Relaxed structures: P21/m Zn3Mo2O9(10-2) on R-3m BaGeF6(10-10)

1 cell of Zn3Mo2O9(10-2) on 2 of BaGeF6(10-10), with [010] along [1-210]; the film is strained by +2.5% and +2.4% in the plane and −2.8% along its normal. The learned potential PET-MAD placed the film on the substrate, for up to three pairs of terminations. DFT then relaxed up to 6 Å on each side of the interface, with the rest of the substrate held and the rest of the film rigid, and the same atoms of each slab alone.

The interface (18 Ba, 108 F, 18 Ge, 20 Mo, 90 O and 30 Zn atoms), relaxed in r2SCAN+rVV10:
284
Lattice="0 7.2708 0 -14.1161 0 0 0 0 53.76" pbc="T T F"
F -9.459 -0.001 6.741
F -2.4 -0.001 6.741
F -7.18 1.235 7.418
F -0.122 1.235 7.418
F -7.166 6.05 7.412
F -0.108 6.05 7.412
Ge -8.277 0.001 8.083
Ge -1.219 0.001 8.083
Ba -11.853 0.004 8.279
Ba -4.795 0.004 8.279
F -9.357 1.268 8.857
F -2.299 1.268 8.857
F -14.063 3.642 8.885
F -7.005 3.642 8.885
F -9.348 5.995 8.852
F -2.29 5.995 8.852
F -11.848 2.406 9.442
F -4.789 2.406 9.442
F -11.847 4.872 9.446
F -4.789 4.872 9.446
F -7.244 0.002 9.604
F -0.186 0.002 9.604
Ge -12.921 3.638 10.23
Ge -5.863 3.638 10.23
Ba -9.344 3.637 10.275
Ba -2.286 3.637 10.275
F -11.681 0.002 10.969
F -4.623 0.002 10.969
F -13.937 2.378 11.032
F -6.879 2.378 11.032
F -13.938 4.895 11.035
F -6.88 4.895 11.035
F -11.775 3.635 11.624
F -4.717 3.635 11.624
F -9.523 1.245 11.677
F -2.465 1.245 11.677
F -9.52 6.026 11.674
F -2.462 6.026 11.674
Ba -7.075 0.003 12.364
Ba -0.016 0.003 12.364
Ge -10.591 7.27 12.414
Ge -3.533 7.27 12.414
F -11.666 1.254 13.129
F -4.608 1.254 13.129
F -9.313 3.635 13.056
F -2.255 3.635 13.056
F -11.666 6.017 13.129
F -4.608 6.017 13.129
F -7.156 2.381 13.78
F -0.098 2.381 13.78
F -7.156 4.889 13.78
F -0.098 4.889 13.78
F -9.508 0 13.853
F -2.45 0 13.853
Ba -11.763 3.635 14.504
Ge -8.234 3.635 14.504
Ba -4.705 3.635 14.504
Ge -1.176 3.635 14.504
F -14.019 0 15.155
F -6.961 0 15.155
F -9.313 2.381 15.228
F -2.255 2.381 15.228
F -9.313 4.889 15.228
F -2.255 4.889 15.228
F -11.861 1.254 15.879
F -4.803 1.254 15.879
F -11.861 6.017 15.879
F -4.803 6.017 15.879
F -7.156 3.635 15.952
F -0.098 3.635 15.952
Ge -12.94 0 16.603
Ba -9.411 0 16.603
Ge -5.882 0 16.603
Ba -2.353 0 16.603
F -14.019 1.254 17.327
F -6.961 1.254 17.327
F -11.666 3.635 17.254
F -4.608 3.635 17.254
F -14.019 6.017 17.327
F -6.961 6.017 17.327
F -9.508 2.381 17.978
F -2.45 2.381 17.978
F -9.508 4.889 17.978
F -2.45 4.889 17.978
F -11.861 0 18.051
F -4.803 0 18.051
Ge -10.587 3.635 18.702
Ba -7.058 3.635 18.702
Ge -3.529 3.635 18.702
Ba 0 3.635 18.702
F -9.313 0 19.353
F -2.255 0 19.353
F -11.666 2.381 19.426
F -4.608 2.381 19.426
F -11.666 4.889 19.426
F -4.608 4.889 19.426
F -7.156 1.254 20.077
F -0.098 1.254 20.077
F -9.508 3.635 20.15
F -2.45 3.635 20.15
F -7.156 6.017 20.077
F -0.098 6.017 20.077
Ba -11.776 0.01 20.795
Ge -8.233 0.008 20.789
Ge -1.175 0.001 20.803
Ba -4.688 7.232 20.84
F -9.321 1.267 21.467
F -2.266 1.256 21.502
F -9.288 6.034 21.538
F -7.011 3.53 21.583
F -0.024 3.614 21.604
F -2.235 6.03 21.566
F -11.961 4.873 22.039
F -4.833 4.746 22.076
F -7.148 0.04 22.24
F -0.101 0.049 22.248
F -11.978 2.366 22.23
F -4.897 2.236 22.355
Ba -9.479 3.613 22.856
Ba -2.402 3.549 23.028
Ge -5.889 3.615 22.997
Ge -12.962 3.7 22.97
F -11.518 7.146 23.44
F -6.95 4.927 23.667
F -13.998 4.976 23.722
F -4.6 6.83 23.708
F -14.019 2.493 23.84
F -6.987 2.456 23.859
F -9.314 1.133 24.067
F -2.461 0.969 24.203
F -11.758 3.8 24.257
F -9.491 5.872 24.328
F -4.773 3.739 24.361
F -2.486 5.737 24.541
Ge -10.476 0.011 24.901
Ba -6.996 0.025 24.922
Ba -14.099 0.139 25.028
Ge -3.512 7.098 25.137
F -11.457 1.399 25.374
F -4.634 1.146 25.57
F -11.705 6.164 25.69
F -4.563 6.036 26.2
F -9.359 0.041 26.289
O -2.447 2.655 26.528
F -2.358 7.173 26.514
O -12.659 3.666 26.968
O -13.004 0.807 27.372
Zn -12.369 5.481 27.507
O -10.398 2.142 27.915
Mo -12.159 2.248 27.918
Mo -3.155 2.527 28.08
O -0.017 5.808 28.143
O -4.151 1.02 28.319
O -6.968 2.384 28.302
O -4.199 3.99 28.312
O -10.774 5.979 28.322
Zn -3.993 6.131 28.367
Zn -6.288 4.107 28.812
Zn -6.247 0.734 28.869
Zn -8.768 2.329 28.939
O -8.401 4.565 29.134
O -5.808 6.079 29.075
O -8.422 0.18 29.187
O -1.815 2.527 29.242
Mo -9.406 6 29.432
O -2.465 6.098 29.545
O -12.668 2.555 29.59
Mo -0.717 6.027 29.754
Zn -0.298 2.39 30.415
O -0.123 0.221 30.569
O -9.757 2.41 30.645
O -5.936 3.865 30.844
O -0.235 4.651 30.75
O -5.936 0.939 30.891
O -10.126 5.989 31.028
Zn -5.795 6.029 31.057
Mo -5.397 2.414 31.728
O -3.645 2.411 31.771
Mo -10.553 2.41 32.205
O -7.37 6.015 32.219
O -4.199 6.017 32.167
O -11.579 0.974 32.431
O -0.313 2.395 32.367
O -11.578 3.856 32.418
Zn -11.296 6.017 32.557
Zn -13.783 0.582 32.782
Zn -13.78 4.22 32.779
Zn -2.148 2.422 33.002
O -1.87 0.191 33.127
O -1.859 4.581 33.142
O -13.13 6.04 33.196
O -6.076 2.418 33.34
Mo -2.886 6.03 33.349
O -9.239 2.385 33.382
O -9.768 6.072 33.796
Mo -8.01 6.033 33.86
Zn -7.648 2.407 34.472
O -7.46 0.201 34.743
O -3.153 2.375 34.655
O -7.45 4.583 34.737
O -13.434 0.96 34.861
O -13.445 3.85 34.861
O -3.624 6.058 34.944
Zn -13.248 6.032 35.13
Mo -12.884 2.403 35.739
O -11.125 2.372 35.801
Mo -3.893 2.402 36.249
O -11.655 6.042 36.216
O -0.705 6.015 36.258
O -7.764 2.395 36.406
O -4.914 0.974 36.47
O -4.913 3.856 36.457
Zn -4.631 6.017 36.596
Zn -7.118 0.582 36.821
Zn -7.115 4.22 36.819
Zn -9.6 2.422 37.041
O -9.321 0.191 37.166
O -9.31 4.581 37.181
O -6.465 6.04 37.235
O -13.527 2.418 37.379
O -2.574 2.385 37.421
Mo -10.337 6.03 37.389
O -3.103 6.072 37.835
Mo -1.345 6.033 37.9
Zn -0.983 2.407 38.511
O -10.604 2.375 38.695
O -0.795 0.201 38.782
O -0.785 4.583 38.776
O -6.769 0.96 38.901
O -6.78 3.85 38.901
O -11.076 6.058 38.984
Zn -6.582 6.032 39.169
Mo -6.219 2.403 39.778
O -4.46 2.372 39.84
Mo -11.345 2.402 40.289
O -8.156 6.015 40.298
O -4.99 6.042 40.255
O -1.099 2.395 40.445
O -12.365 0.974 40.509
O -12.364 3.856 40.497
Zn -12.082 6.017 40.636
Zn -0.453 0.582 40.861
Zn -0.45 4.22 40.858
Zn -2.935 2.422 41.08
O -2.656 0.191 41.206
O -2.645 4.581 41.22
O -13.916 6.04 41.274
O -6.862 2.418 41.419
Mo -3.672 6.03 41.428
O -10.025 2.385 41.461
O -10.581 6.045 41.857
Mo -8.829 6.035 41.907
Zn -8.413 2.397 42.538
O -8.286 0.243 42.733
O -8.309 4.556 42.745
O -3.854 2.388 42.81
O -0.103 0.956 42.943
O -0.093 3.845 42.938
O -4.43 6.039 43.001
Zn -14.037 6.039 43.246
Mo -13.695 2.401 43.823
O -11.932 2.395 43.986
Mo -4.783 2.398 44.311
O -12.39 6.032 44.267
O -5.816 0.967 44.446
O -5.809 3.836 44.436
O -1.426 6.033 44.448
O -8.41 2.398 44.507
Zn -5.475 6.042 44.675
Zn -7.947 0.472 44.788
Zn -7.939 4.322 44.788
Zn -10.28 2.405 44.866
O -7.289 6.032 45.226
O -10.078 0.314 45.251
O -10.082 4.482 45.263
O -0.28 2.404 45.425
Mo -11.053 6.035 45.428
O -3.656 2.4 45.673
O -3.933 6.037 45.821
Mo -2.19 6.039 46.048
Zn -1.911 2.431 46.422
O -1.797 0.33 46.829
O -1.794 4.479 46.842
O -11.752 6.046 46.96

The strained slab of P21/m Zn3Mo2O9(10-2) alone (20 Mo, 90 O and 30 Zn atoms), relaxed in r2SCAN+rVV10:
140
Lattice="0 7.2708 0 -14.1161 0 0 0 0 33.6" pbc="T T F"
O -2.523 2.373 6.65
O -12.45 3.938 6.739
O -12.452 0.832 6.756
Zn -12.332 5.949 7.144
Mo -12.058 2.379 7.549
O -10.321 2.381 7.798
O -10.611 6.026 7.952
Mo -3.195 2.378 8.197
O -13.93 6.022 8.197
O -4.177 0.84 8.39
O -6.968 2.377 8.374
O -4.173 3.92 8.382
Zn -6.31 0.67 8.826
Zn -6.307 4.083 8.818
Zn -3.972 6.014 8.767
Zn -8.773 2.378 8.945
O -12.84 2.386 9.139
O -5.841 6.011 9.103
O -8.443 0.177 9.188
O -8.45 4.58 9.184
O -1.847 2.38 9.344
Mo -9.479 6.016 9.309
O -2.299 6.015 9.599
Mo -0.541 6.013 9.787
Zn -0.207 2.37 10.374
O -9.839 2.374 10.604
O -0.024 0.182 10.679
O -0.028 4.571 10.679
O -10.398 6.018 10.815
O -5.968 0.898 10.877
O -5.954 3.84 10.861
Zn -5.848 6.006 11.076
Mo -5.422 2.371 11.708
O -3.669 2.364 11.751
O -4.211 5.995 12.127
Mo -10.582 2.378 12.187
O -7.395 5.986 12.196
O -0.338 2.366 12.344
O -11.604 0.945 12.408
O -11.604 3.827 12.395
Zn -11.321 5.988 12.534
Zn -13.808 0.553 12.759
Zn -13.805 4.191 12.757
Zn -2.174 2.393 12.979
O -1.895 0.162 13.104
O -1.884 4.552 13.119
O -13.155 6.011 13.173
O -6.101 2.389 13.317
Mo -2.911 6.001 13.326
O -9.264 2.356 13.359
O -9.793 6.043 13.773
Mo -8.035 6.004 13.837
Zn -7.673 2.378 14.449
O -3.178 2.346 14.632
O -7.486 0.171 14.72
O -7.475 4.554 14.714
O -13.459 0.931 14.838
O -13.471 3.82 14.839
O -3.65 6.029 14.922
Zn -13.273 6.003 15.107
Mo -12.909 2.374 15.716
O -11.151 2.343 15.778
Mo -3.919 2.373 16.227
O -11.681 6.013 16.193
O -0.73 5.986 16.235
O -4.939 0.945 16.447
O -7.789 2.366 16.383
O -4.938 3.827 16.435
Zn -4.656 5.988 16.574
Zn -7.143 0.553 16.798
Zn -7.14 4.191 16.796
Zn -9.625 2.393 17.018
O -9.347 0.162 17.144
O -9.335 4.552 17.158
O -6.49 6.011 17.212
O -13.552 2.389 17.357
O -2.599 2.356 17.398
Mo -10.362 6.001 17.366
O -3.128 6.043 17.813
Mo -1.37 6.004 17.877
Zn -1.008 2.378 18.488
O -10.629 2.346 18.672
O -0.821 0.171 18.759
O -0.81 4.554 18.753
O -6.794 0.931 18.878
O -6.806 3.82 18.878
O -11.101 6.029 18.961
Zn -6.608 6.003 19.146
O -4.486 2.343 19.817
Mo -6.244 2.374 19.755
O -5.016 6.013 20.232
Mo -11.37 2.373 20.266
O -8.181 5.986 20.275
O -1.124 2.366 20.423
O -12.39 0.945 20.486
O -12.39 3.827 20.474
Zn -12.107 5.988 20.613
Zn -0.478 0.553 20.838
Zn -0.475 4.191 20.835
Zn -2.96 2.393 21.058
O -2.682 0.162 21.183
O -2.67 4.552 21.197
O -13.941 6.011 21.252
O -10.05 2.356 21.438
O -6.887 2.389 21.396
Mo -3.697 6.001 21.405
O -10.606 6.016 21.834
Mo -8.854 6.006 21.884
Zn -8.438 2.368 22.515
O -8.311 0.214 22.71
O -8.334 4.526 22.722
O -3.879 2.359 22.787
O -0.128 0.927 22.92
O -0.119 3.816 22.915
O -4.455 6.01 22.979
Zn -14.062 6.01 23.223
Mo -13.72 2.371 23.8
O -11.957 2.366 23.963
O -12.415 6.003 24.244
Mo -4.808 2.369 24.288
O -5.841 0.938 24.423
O -5.834 3.806 24.413
O -1.451 6.004 24.425
O -8.435 2.369 24.484
Zn -5.5 6.013 24.653
Zn -7.972 0.443 24.765
Zn -10.305 2.376 24.843
Zn -7.964 4.293 24.765
O -10.103 0.285 25.228
O -10.107 4.453 25.24
O -7.314 6.003 25.203
O -0.305 2.375 25.402
Mo -11.078 6.006 25.405
O -3.682 2.37 25.65
O -3.958 6.008 25.798
Mo -2.215 6.01 26.025
Zn -1.936 2.402 26.399
O -1.822 0.301 26.806
O -1.819 4.45 26.819
O -11.777 6.017 26.938
